Relaxed structures from a DFT study of SiBr adsorbed on Si-terminated hexagonal MoSi2(10-11)

They can include metastable forms and reference structures, such as a clean host or a free molecule. Learned potentials proposed many of the starting structures, and made any amorphous part.

A slab (BrMo18Si43), relaxed in rev-vdW-DF2 with the first 27 atoms held:
62
Lattice="10.3614 0 0 -1.1248 10.3002 0 0 0 22.5" pbc="T T F"
Si 4.466 0.665 6
Si 9.451 2.389 6.018
Si 7.545 4.098 6
Si 2.169 5.822 6.018
Si 0.262 7.532 6
Si 5.248 9.255 6.018
Si 1.502 1.751 6.596
Si 4.58 5.184 6.596
Si 7.659 8.617 6.596
Si 7.383 1.099 7.139
Mo 5.476 2.832 7.148
Si 0.1 4.532 7.139
Mo 8.555 6.265 7.148
Si 3.179 7.965 7.139
Mo 1.273 9.699 7.148
Mo 9.818 0.487 7.717
Mo 2.536 3.92 7.717
Mo 5.614 7.354 7.717
Si 3.408 1.566 8.296
Mo 8.417 3.292 8.287
Si 6.487 4.999 8.296
Mo 1.134 6.726 8.287
Si -0.796 8.433 8.296
Mo 4.213 10.159 8.287
Si 0.491 2.657 8.839
Si 3.57 6.09 8.839
Si 6.649 9.524 8.839
Si 1.389 0.368 9.377
Si 6.36 2.082 9.414
Si 4.476 3.808 9.356
Si 9.443 5.546 9.428
Si 7.54 7.236 9.387
Si 2.165 8.96 9.432
Si 8.772 1.479 10.102
Si 1.486 4.924 10.071
Si 4.582 8.344 10.091
Mo 2.325 2.565 10.491
Mo 5.458 5.979 10.48
Mo 8.494 9.417 10.494
Si 4.257 0.834 10.572
Si 7.329 4.2 10.552
Si 0.085 7.701 10.598
Mo 9.788 3.65 11.14
Mo 6.696 0.194 11.166
Mo 2.548 7.053 11.197
Mo 5.232 3.034 11.585
Mo 1.046 9.917 11.614
Mo 8.393 6.439 11.658
Si 3.363 4.674 11.803
Si 0.308 1.291 11.884
Si 6.536 8.172 11.873
Si 3.449 9.317 12.231
Si 7.622 2.33 12.317
Si 0.477 5.858 12.257
Si 3.213 1.748 12.829
Si 4.658 6.966 12.826
Si 9.356 8.603 12.849
Si 8.799 0.069 12.878
Si 1.41 3.463 12.87
Si 6.066 5.056 12.851
Si 8.503 4.409 13.258
Br 9.138 4.416 15.418

A slab (BrMo18Si43), relaxed in rev-vdW-DF2 with the first 27 atoms held:
62
Lattice="10.3614 0 0 -1.1248 10.3002 0 0 0 22.5" pbc="T T F"
Si 4.466 0.665 6
Si 9.451 2.389 6.018
Si 7.545 4.098 6
Si 2.169 5.822 6.018
Si 0.262 7.532 6
Si 5.248 9.255 6.018
Si 1.502 1.751 6.596
Si 4.58 5.184 6.596
Si 7.659 8.617 6.596
Si 7.383 1.099 7.139
Mo 5.476 2.832 7.148
Si 0.1 4.532 7.139
Mo 8.555 6.265 7.148
Si 3.179 7.965 7.139
Mo 1.273 9.699 7.148
Mo 9.818 0.487 7.717
Mo 2.536 3.92 7.717
Mo 5.614 7.354 7.717
Si 3.408 1.566 8.296
Mo 8.417 3.292 8.287
Si 6.487 4.999 8.296
Mo 1.134 6.726 8.287
Si -0.796 8.433 8.296
Mo 4.213 10.159 8.287
Si 0.491 2.657 8.839
Si 3.57 6.09 8.839
Si 6.649 9.524 8.839
Si 1.39 0.367 9.389
Si 6.365 2.094 9.435
Si 4.461 3.807 9.378
Si 7.554 7.228 9.366
Si 2.164 8.992 9.42
Si 9.458 5.514 9.455
Si 8.785 1.455 10.075
Si 4.582 8.359 10.066
Si 1.465 4.933 10.169
Mo 2.331 2.552 10.477
Si 7.325 4.27 10.549
Mo 5.422 6.001 10.481
Si 0.058 7.628 10.544
Mo 8.53 9.396 10.486
Si 4.277 0.843 10.596
Mo 9.746 3.574 11.149
Mo 2.553 7.117 11.116
Mo 6.738 0.182 11.202
Mo 5.235 3.06 11.618
Mo 8.344 6.471 11.627
Mo 1.089 9.884 11.626
Si 6.475 8.116 11.807
Si 0.367 1.285 11.894
Si 3.36 4.745 11.894
Si 7.626 2.434 12.195
Si 3.523 9.309 12.236
Si 8.837 0.11 12.839
Si 3.182 1.731 12.832
Si 6.277 5.191 12.821
Si 4.543 6.889 12.841
Si 0.671 6.964 12.817
Si 1.501 3.515 12.851
Si 9.147 8.544 12.857
Si 9.763 4.973 13.209
Br 9.292 4.527 15.368

A slab (BrMo18Si43), relaxed in rev-vdW-DF2 with the first 27 atoms held:
62
Lattice="10.3614 0 0 -1.1248 10.3002 0 0 0 22.5" pbc="T T F"
Si 4.466 0.665 6
Si 9.451 2.389 6.018
Si 7.545 4.098 6
Si 2.169 5.822 6.018
Si 0.262 7.532 6
Si 5.248 9.255 6.018
Si 1.502 1.751 6.596
Si 4.58 5.184 6.596
Si 7.659 8.617 6.596
Si 7.383 1.099 7.139
Mo 5.476 2.832 7.148
Si 0.1 4.532 7.139
Mo 8.555 6.265 7.148
Si 3.179 7.965 7.139
Mo 1.273 9.699 7.148
Mo 9.818 0.487 7.717
Mo 2.536 3.92 7.717
Mo 5.614 7.354 7.717
Si 3.408 1.566 8.296
Mo 8.417 3.292 8.287
Si 6.487 4.999 8.296
Mo 1.134 6.726 8.287
Si -0.796 8.433 8.296
Mo 4.213 10.159 8.287
Si 0.491 2.657 8.839
Si 3.57 6.09 8.839
Si 6.649 9.524 8.839
Si 1.388 0.374 9.368
Si 6.353 2.117 9.425
Si 4.468 3.802 9.387
Si 9.452 5.527 9.421
Si 7.568 7.224 9.354
Si 2.143 8.969 9.427
Si 8.754 1.488 10.088
Si 1.491 4.908 10.072
Si 4.534 8.352 10.088
Mo 2.354 2.553 10.468
Mo 5.427 6.01 10.489
Mo 8.475 9.426 10.512
Si 4.269 0.816 10.613
Si 7.367 4.255 10.61
Si 0.08 7.699 10.593
Mo 6.695 0.204 11.115
Mo 9.805 3.626 11.169
Mo 2.523 7.027 11.178
Mo 5.28 3.052 11.638
Mo 8.374 6.45 11.608
Mo 1.034 9.935 11.611
Si 6.531 8.074 11.677
Si 0.329 1.298 11.794
Si 3.382 4.672 11.818
Si 0.413 5.822 12.235
Si 7.696 2.384 12.275
Si 3.328 9.22 12.277
Si 3.214 1.75 12.826
Si 1.468 3.422 12.833
Si 6.328 5.165 12.838
Si 9.396 8.592 12.825
Si 8.715 0.059 12.882
Si 4.54 6.842 12.87
Si 5.365 9.22 13.458
Br 5.223 9.582 15.675

A slab (BrMo18Si43), relaxed in rev-vdW-DF2 with the first 27 atoms held:
62
Lattice="10.3614 0 0 -1.1248 10.3002 0 0 0 22.5" pbc="T T F"
Si 4.466 0.665 6
Si 9.451 2.389 6.018
Si 7.545 4.098 6
Si 2.169 5.822 6.018
Si 0.262 7.532 6
Si 5.248 9.255 6.018
Si 1.502 1.751 6.596
Si 4.58 5.184 6.596
Si 7.659 8.617 6.596
Si 7.383 1.099 7.139
Mo 5.476 2.832 7.148
Si 0.1 4.532 7.139
Mo 8.555 6.265 7.148
Si 3.179 7.965 7.139
Mo 1.273 9.699 7.148
Mo 9.818 0.487 7.717
Mo 2.536 3.92 7.717
Mo 5.614 7.354 7.717
Si 3.408 1.566 8.296
Mo 8.417 3.292 8.287
Si 6.487 4.999 8.296
Mo 1.134 6.726 8.287
Si -0.796 8.433 8.296
Mo 4.213 10.159 8.287
Si 0.491 2.657 8.839
Si 3.57 6.09 8.839
Si 6.649 9.524 8.839
Si 1.38 0.375 9.389
Si 6.369 2.12 9.418
Si 4.468 3.807 9.379
Si 9.452 5.502 9.413
Si 7.553 7.227 9.39
Si 2.149 8.983 9.417
Si 4.516 8.353 10.032
Si 8.771 1.462 10.084
Si 1.495 4.898 10.074
Mo 2.346 2.554 10.479
Mo 5.428 6.021 10.493
Si 0.082 7.657 10.518
Si 4.264 0.841 10.585
Si 7.364 4.275 10.594
Mo 8.503 9.379 10.556
Mo 6.666 0.235 11.103
Mo 2.506 7.043 11.144
Mo 9.789 3.603 11.195
Mo 5.263 3.067 11.618
Mo 1.101 9.909 11.614
Mo 8.346 6.463 11.662
Si 6.36 8.184 11.757
Si 0.3 1.221 11.878
Si 3.376 4.707 11.851
Si 0.394 5.819 12.225
Si 3.514 9.248 12.232
Si 7.652 2.403 12.252
Si 8.634 0.019 12.798
Si 3.234 1.735 12.825
Si 1.483 3.414 12.838
Si 6.266 5.144 12.809
Si -0.565 8.462 12.799
Si 4.518 6.896 12.851
Si 7.722 8.105 13.738
Br 7.366 7.58 15.889
